Relaxed structures: I-42d AgAlS2(110) on F-43m ZnS(110)

2 cells of AgAlS2(110) on 4 of ZnS(110), with [1-1-1] along [1-1-2]; the film is strained by +3.2% and −4.7% in the plane and +1.3% along its normal. The learned potential PET-MAD placed the film on the substrate, for up to three pairs of terminations. DFT then relaxed up to 6 Å on each side of the interface, with the rest of the substrate held and the rest of the film rigid, and the same atoms of each slab alone.

The interface (18 Ag, 18 Al, 76 S and 40 Zn atoms), relaxed in r2SCAN+rVV10:
152
Lattice="3.7975 5.3705 0 -11.3925 5.3705 0 0 0 50.4" pbc="T T F"
S -7.597 4.121 7.052
S -3.799 4.121 7.052
S -0.002 4.121 7.052
S -7.597 9.491 7.052
Zn -5.699 3.067 7.618
Zn -1.902 3.068 7.618
Zn 1.896 3.068 7.618
Zn -5.699 8.438 7.618
Zn -7.593 5.366 8.993
Zn -3.796 5.366 8.993
Zn 0.002 5.366 8.993
Zn -7.593 10.737 8.993
S -1.898 1.343 9.094
S -9.493 6.714 9.094
S -5.695 6.714 9.094
S -1.898 6.714 9.094
Zn -5.695 2.696 11
Zn -1.898 2.696 11
Zn 1.9 2.696 11
S -7.594 4.047 10.951
S -3.796 4.047 10.951
S 0.001 4.047 10.951
Zn -5.695 8.066 11
S -7.594 9.418 10.951
Zn 0 0 12.871
S -1.899 1.343 12.871
Zn -7.595 5.37 12.871
Zn -3.797 5.37 12.871
Zn 0 5.371 12.871
S -9.494 6.713 12.871
S -5.696 6.713 12.871
S -1.899 6.713 12.871
Zn -5.696 2.685 14.77
Zn -1.899 2.685 14.77
Zn 1.899 2.685 14.77
S -7.595 4.028 14.77
S -3.797 4.028 14.77
S 0 4.028 14.77
Zn -5.696 8.056 14.77
S -7.595 9.398 14.77
Zn 0 0 16.669
S -1.899 1.343 16.669
Zn -7.595 5.37 16.669
Zn -3.797 5.37 16.669
Zn 0 5.371 16.669
S -9.494 6.713 16.669
S -5.696 6.713 16.669
S -1.899 6.713 16.669
Zn -5.696 2.685 18.567
Zn -1.899 2.685 18.567
Zn 1.899 2.685 18.567
S -7.595 4.028 18.567
S -3.797 4.028 18.567
S 0 4.028 18.567
Zn -5.696 8.056 18.567
S -7.595 9.398 18.567
Zn 0.046 5.426 20.449
S -9.502 6.691 20.414
S -1.895 6.692 20.432
Zn -7.59 10.728 20.446
S -1.852 1.41 20.499
Zn -7.621 5.333 20.473
Zn -3.825 5.381 20.479
S -5.74 6.696 20.517
Zn 1.835 2.645 22.315
Zn -1.847 2.962 22.267
S -7.632 3.864 22.277
S -7.619 9.302 22.322
S -3.851 4.074 22.413
S 0.105 4.185 22.412
Zn -1.874 7.98 22.368
Zn -5.74 7.927 22.53
Zn 0.023 0.294 23.732
Zn -7.79 5.222 24.07
S -1.747 1.647 24.169
S -9.508 6.716 24.152
S -1.89 6.674 24.233
Zn 0.131 5.589 24.308
Zn -3.777 5.359 24.393
S -5.79 6.555 24.527
S -7.712 4.098 26.128
Ag -5.58 2.8 26.205
Al -2.047 2.153 26.44
S -3.226 4.12 26.426
S 0.651 5.583 26.605
Al -6.865 6.081 26.633
S -8.478 7.544 26.955
Ag 2.792 4.659 27.198
S -0.525 2.667 28.064
Ag -4.799 8.538 28.284
S -5.562 6.114 28.439
Al -4.163 4.374 28.526
Al -9.945 7 28.511
S -1.201 7.67 28.742
S -6.713 10.207 28.783
Ag -0.109 5.088 29.024
S -2.924 4.921 30.343
S -8.868 7.629 30.415
Ag -7.058 5.764 30.518
Ag -1.293 2.869 30.6
Al -2.357 7.122 30.57
Al -8.034 9.722 30.563
S 1.641 5.829 30.698
S -3.969 8.656 30.774
S -1.151 7.247 32.458
S -6.848 9.933 32.458
Ag -4.249 4.334 32.581
Al 0.495 5.731 32.639
Ag -9.945 7.02 32.581
Al -5.202 8.417 32.639
S -0.225 3.596 32.814
S -5.921 6.281 32.814
S 1.674 6.281 34.477
S -4.022 8.966 34.477
Al -1.404 3.046 34.654
Al -7.101 5.731 34.654
Ag -2.351 7.019 34.711
Ag -8.047 9.704 34.711
S -3.049 4.562 34.834
S -8.746 7.247 34.834
S -0.202 3.22 36.545
S -5.898 5.905 36.545
Al -4.252 4.389 36.726
Ag 0.498 5.677 36.667
Al -9.948 7.074 36.726
Ag -5.198 8.362 36.667
S -1.174 7.624 36.901
S -6.871 10.309 36.901
S -3.1 4.935 38.598
S -8.796 7.62 38.598
Al -2.358 7.075 38.73
Al -8.054 9.76 38.73
Ag -1.435 2.956 38.769
Ag -7.131 5.642 38.769
S 1.673 5.882 38.917
S -4.023 8.567 38.917
S -1.107 7.305 40.583
S -6.803 9.99 40.583
Al 0.47 5.707 40.831
Al -5.227 8.392 40.831
S -0.21 3.536 40.951
Ag -4.013 4.357 40.987
S -5.907 6.222 40.951
Ag -9.709 7.042 40.987
Al -1.892 3.042 42.331
Al -7.588 5.728 42.331
Ag -2.725 6.693 42.41
Ag -8.422 9.378 42.41
S 1.611 6.237 42.674
S -4.085 8.922 42.674
S -3.111 4.474 43.359
S -8.808 7.159 43.359

The strained slab of I-42d AgAlS2(110) alone (18 Ag, 18 Al and 36 S atoms), relaxed in r2SCAN+rVV10:
72
Lattice="3.7975 5.3705 0 -11.3925 5.3705 0 0 0 30.72" pbc="T T F"
S 1.664 6.231 6.666
S -4.03 8.917 6.665
S -3.148 4.475 7.302
S -8.844 7.16 7.302
Ag 2.933 4.31 7.624
Ag -2.763 6.995 7.624
Al -1.818 2.729 7.67
Al -7.514 5.415 7.669
Ag 0.658 5.775 8.924
Ag -5.039 8.461 8.92
S -0.214 3.277 9.108
S -5.91 5.962 9.109
Al -4.287 4.396 9.231
Al -9.983 7.081 9.231
S -1.132 7.604 9.476
S -6.829 10.289 9.476
S -3.083 4.917 11.077
S -8.779 7.602 11.077
Al -2.367 7.048 11.276
Al -8.063 9.733 11.275
Ag -1.432 2.917 11.373
Ag -7.128 5.601 11.373
S 1.641 5.846 11.394
S -4.056 8.531 11.393
S -1.157 7.236 13.154
S -6.854 9.921 13.154
Ag -4.255 4.323 13.276
Al 0.489 5.72 13.335
Ag -9.951 7.008 13.276
Al -5.208 8.405 13.335
S -0.231 3.585 13.51
S -5.927 6.27 13.51
S 1.668 6.27 15.172
S -4.028 8.955 15.172
Al -1.41 3.035 15.349
Al -7.107 5.72 15.349
Ag -2.357 7.008 15.407
Ag -8.053 9.693 15.407
S -3.055 4.551 15.53
S -8.752 7.236 15.53
S -0.208 3.208 17.24
S -5.904 5.894 17.24
Al -4.258 4.378 17.422
Ag 0.492 5.666 17.363
Al -9.954 7.063 17.422
Ag -5.204 8.351 17.363
S -1.18 7.612 17.597
S -6.877 10.298 17.597
S -3.106 4.924 19.294
S -8.802 7.609 19.294
Al -2.364 7.064 19.426
Al -8.06 9.749 19.426
Ag -1.441 2.945 19.464
Ag -7.137 5.63 19.464
S 1.667 5.871 19.612
S -4.029 8.556 19.612
S -1.113 7.293 21.279
S -6.809 9.979 21.279
Al 0.464 5.696 21.527
Al -5.233 8.381 21.527
S -0.216 3.525 21.646
S -5.913 6.21 21.646
Ag -4.019 4.345 21.682
Ag -9.715 7.031 21.682
Al -1.898 3.031 23.027
Al -7.594 5.716 23.027
Ag -2.731 6.682 23.106
Ag -8.428 9.367 23.106
S 1.605 6.226 23.37
S -4.091 8.911 23.37
S -3.118 4.463 24.055
S -8.814 7.148 24.055
